Relaxed structures: FrRb3Te2

In FrRb3Te2, a fraction x of the Te atoms was replaced by Se. Every composition used one cell of 12 atoms with 4 of these sites, and the atoms and the lattice relaxed.

FrRb3Te2 (P-4m2), relaxed in MS0 (VASP):
{"group": "P-4m2", "cell": {"a": 6.168, "c": 8.721}, "sites": [["Fr", "1a", 0, 0, 0], ["Rb", "1b", 0.5, 0.5, 0], ["Rb", "1c", 0.5, 0.5, 0.5], ["Rb", "1d", 0, 0, 0.5], ["Te", "2g", 0, 0.5, 0.7405]]}

FrRb3Te2 (P-4m2), relaxed in HSE03 (VASP):
{"group": "P-4m2", "cell": {"a": 6.165, "c": 8.714}, "sites": [["Fr", "1a", 0, 0, 0], ["Rb", "1b", 0.5, 0.5, 0], ["Rb", "1c", 0.5, 0.5, 0.5], ["Rb", "1d", 0, 0, 0.5], ["Te", "2g", 0, 0.5, 0.74]]}

Fr2Rb6Te3Se (Fmm2), relaxed in PBEsol (our DFT code):
{"group": "Fmm2", "cell": {"a": 11.952, "b": 11.962, "c": 16.891}, "sites": [["Fr", "8d", 0.2413, 0, 0.7536], ["Rb", "8c", 0, 0.2432, 0.9967], ["Rb", "8c", 0, 0.2458, 0.7522], ["Rb", "8d", 0.2431, 0, 0.9974], ["Se", "4a", 0, 0, 0.8806], ["Te", "4a", 0, 0, 0.3797], ["Te", "8b", 0.25, 0.25, 0.12]]}

Fr2Rb6Te3Se (Fmm2), relaxed in MS0 (VASP):
{"group": "Fmm2", "cell": {"a": 12.157, "b": 12.162, "c": 17.175}, "sites": [["Fr", "8c", 0, 0.241, 0.7462], ["Rb", "8c", 0, 0.243, 0.5028], ["Rb", "8d", 0.2429, 0, 0.5032], ["Rb", "8d", 0.2457, 0, 0.7479], ["Se", "4a", 0, 0, 0.6197], ["Te", "4a", 0, 0, 0.1207], ["Te", "8b", 0.25, 0.25, 0.3798]]}

Fr2Rb6Te3Se (Fmm2), relaxed in HSE06 (VASP):
{"group": "Fmm2", "cell": {"a": 12.149, "b": 12.152, "c": 17.16}, "sites": [["Fr", "8d", 0.2413, 0, 0.7537], ["Rb", "8c", 0, 0.2432, 0.9968], ["Rb", "8c", 0, 0.2462, 0.752], ["Rb", "8d", 0.2433, 0, 0.9975], ["Se", "4a", 0, 0, 0.8806], ["Te", "4a", 0, 0, 0.3796], ["Te", "8b", 0.25, 0.25, 0.1199]]}

FrRb3TeSe (I212121), relaxed in r2SCAN (our DFT code):
{"group": "I2_12_12_1", "cell": {"a": 8.471, "b": 8.477, "c": 16.853}, "sites": [["Fr", "4b", 0.25, 0.0178, 0], ["Rb", "4a", 0.2355, 0, 0.75], ["Rb", "4a", 0.2358, 0.5, 0.75], ["Rb", "4b", 0.25, 0.4907, 0], ["Se", "4c", 0, 0.25, 0.8687], ["Te", "4c", 0, 0.25, 0.3697]]}

FrRb3TeSe (I212121), relaxed in PBEsol (our DFT code):
{"group": "I2_12_12_1", "cell": {"a": 8.345, "b": 8.346, "c": 16.601}, "sites": [["Fr", "4b", 0.25, 0.483, 0], ["Rb", "4a", 0.2362, 0.5, 0.25], ["Rb", "4a", 0.2364, 0, 0.25], ["Rb", "4b", 0.25, 0.0088, 0], ["Se", "4c", 0, 0.25, 0.1305], ["Te", "4c", 0, 0.25, 0.6298]]}

FrRb3TeSe (I212121), relaxed in r2SCAN+rVV10 (our DFT code):
{"group": "I2_12_12_1", "cell": {"a": 8.389, "b": 8.398, "c": 16.673}, "sites": [["Fr", "4b", 0.25, 0.482, 0], ["Rb", "4a", 0.2352, 0.5, 0.25], ["Rb", "4a", 0.2353, 0, 0.25], ["Rb", "4b", 0.25, 0.0101, 0], ["Se", "4c", 0, 0.25, 0.1313], ["Te", "4c", 0, 0.25, 0.6304]]}

FrRb3TeSe (I212121), relaxed in MS0 (VASP):
{"group": "I2_12_12_1", "cell": {"a": 8.481, "b": 8.484, "c": 16.872}, "sites": [["Fr", "4b", 0.25, 0.0173, 0], ["Rb", "4a", 0.2359, 0, 0.75], ["Rb", "4a", 0.2361, 0.5, 0.75], ["Rb", "4b", 0.25, 0.4907, 0], ["Se", "4c", 0, 0.25, 0.8697], ["Te", "4c", 0, 0.25, 0.3705]]}

FrRb3TeSe (I212121), relaxed in HSE03 (VASP):
{"group": "I2_12_12_1", "cell": {"a": 8.482, "b": 8.484, "c": 16.875}, "sites": [["Fr", "4b", 0.25, 0.4831, 0], ["Rb", "4a", 0.2365, 0.5, 0.25], ["Rb", "4a", 0.2366, 0, 0.25], ["Rb", "4b", 0.25, 0.0082, 0], ["Se", "4c", 0, 0.25, 0.1305], ["Te", "4c", 0, 0.25, 0.6298]]}

FrRb3TeSe (I212121), relaxed in HSE06 (VASP):
{"group": "I2_12_12_1", "cell": {"a": 8.477, "b": 8.479, "c": 16.866}, "sites": [["Fr", "4b", 0.25, 0.4831, 0.5], ["Rb", "4a", 0.2364, 0.5, 0.75], ["Rb", "4a", 0.2366, 0, 0.75], ["Rb", "4b", 0.25, 0.0082, 0.5], ["Se", "4c", 0, 0.25, 0.6305], ["Te", "4c", 0, 0.25, 0.1298]]}

Fr2Rb6TeSe3 (Fmm2), relaxed in PBEsol (our DFT code):
{"group": "Fmm2", "cell": {"a": 11.606, "b": 11.631, "c": 16.419}, "sites": [["Fr", "8c", 0, 0.2418, 0.7535], ["Rb", "8c", 0, 0.2431, 0.4974], ["Rb", "8d", 0.2433, 0, 0.4968], ["Rb", "8d", 0.2455, 0, 0.7524], ["Se", "4a", 0, 0, 0.6199], ["Se", "8b", 0.25, 0.25, 0.38], ["Te", "4a", 0, 0, 0.1199]]}

Fr2Rb6TeSe3 (Fmm2), relaxed in MS0 (VASP):
{"group": "Fmm2", "cell": {"a": 11.792, "b": 11.812, "c": 16.669}, "sites": [["Fr", "8d", 0.2413, 0, 0.7463], ["Rb", "8c", 0, 0.2431, 0.0031], ["Rb", "8c", 0, 0.2452, 0.7476], ["Rb", "8d", 0.2429, 0, 0.0028], ["Se", "4a", 0, 0, 0.8804], ["Se", "8b", 0.25, 0.25, 0.1203], ["Te", "4a", 0, 0, 0.3795]]}

Fr2Rb6TeSe3 (Fmm2), relaxed in HSE06 (VASP):
{"group": "Fmm2", "cell": {"a": 11.793, "b": 11.806, "c": 16.664}, "sites": [["Fr", "8d", 0.2416, 0, 0.7464], ["Rb", "8c", 0, 0.2434, 0.003], ["Rb", "8c", 0, 0.2457, 0.7477], ["Rb", "8d", 0.2432, 0, 0.0026], ["Se", "4a", 0, 0, 0.8806], ["Se", "8b", 0.25, 0.25, 0.12], ["Te", "4a", 0, 0, 0.3799]]}

FrRb3Se2 (P-4m2), relaxed in r2SCAN+rVV10 (our DFT code):
{"group": "P-4m2", "cell": {"a": 5.748, "c": 8.127}, "sites": [["Fr", "1a", 0, 0, 0], ["Rb", "1b", 0.5, 0.5, 0], ["Rb", "1c", 0.5, 0.5, 0.5], ["Rb", "1d", 0, 0, 0.5], ["Se", "2g", 0, 0.5, 0.7383]]}

FrRb3Se2 (P-4m2), relaxed in MS0 (VASP):
{"group": "P-4m2", "cell": {"a": 5.809, "c": 8.216}, "sites": [["Fr", "1a", 0, 0, 0], ["Rb", "1b", 0.5, 0.5, 0], ["Rb", "1c", 0.5, 0.5, 0.5], ["Rb", "1d", 0, 0, 0.5], ["Se", "2g", 0, 0.5, 0.7403]]}

FrRb3Se2 (P-4m2), relaxed in HSE03 (VASP):
{"group": "P-4m2", "cell": {"a": 5.815, "c": 8.222}, "sites": [["Fr", "1a", 0, 0, 0], ["Rb", "1b", 0.5, 0.5, 0], ["Rb", "1c", 0.5, 0.5, 0.5], ["Rb", "1d", 0, 0, 0.5], ["Se", "2g", 0, 0.5, 0.7398]]}

FrRb3Se2 (P-4m2), relaxed in HSE06 (VASP):
{"group": "P-4m2", "cell": {"a": 5.811, "c": 8.217}, "sites": [["Fr", "1a", 0, 0, 0], ["Rb", "1b", 0.5, 0.5, 0], ["Rb", "1c", 0.5, 0.5, 0.5], ["Rb", "1d", 0, 0, 0.5], ["Se", "2g", 0, 0.5, 0.7398]]}
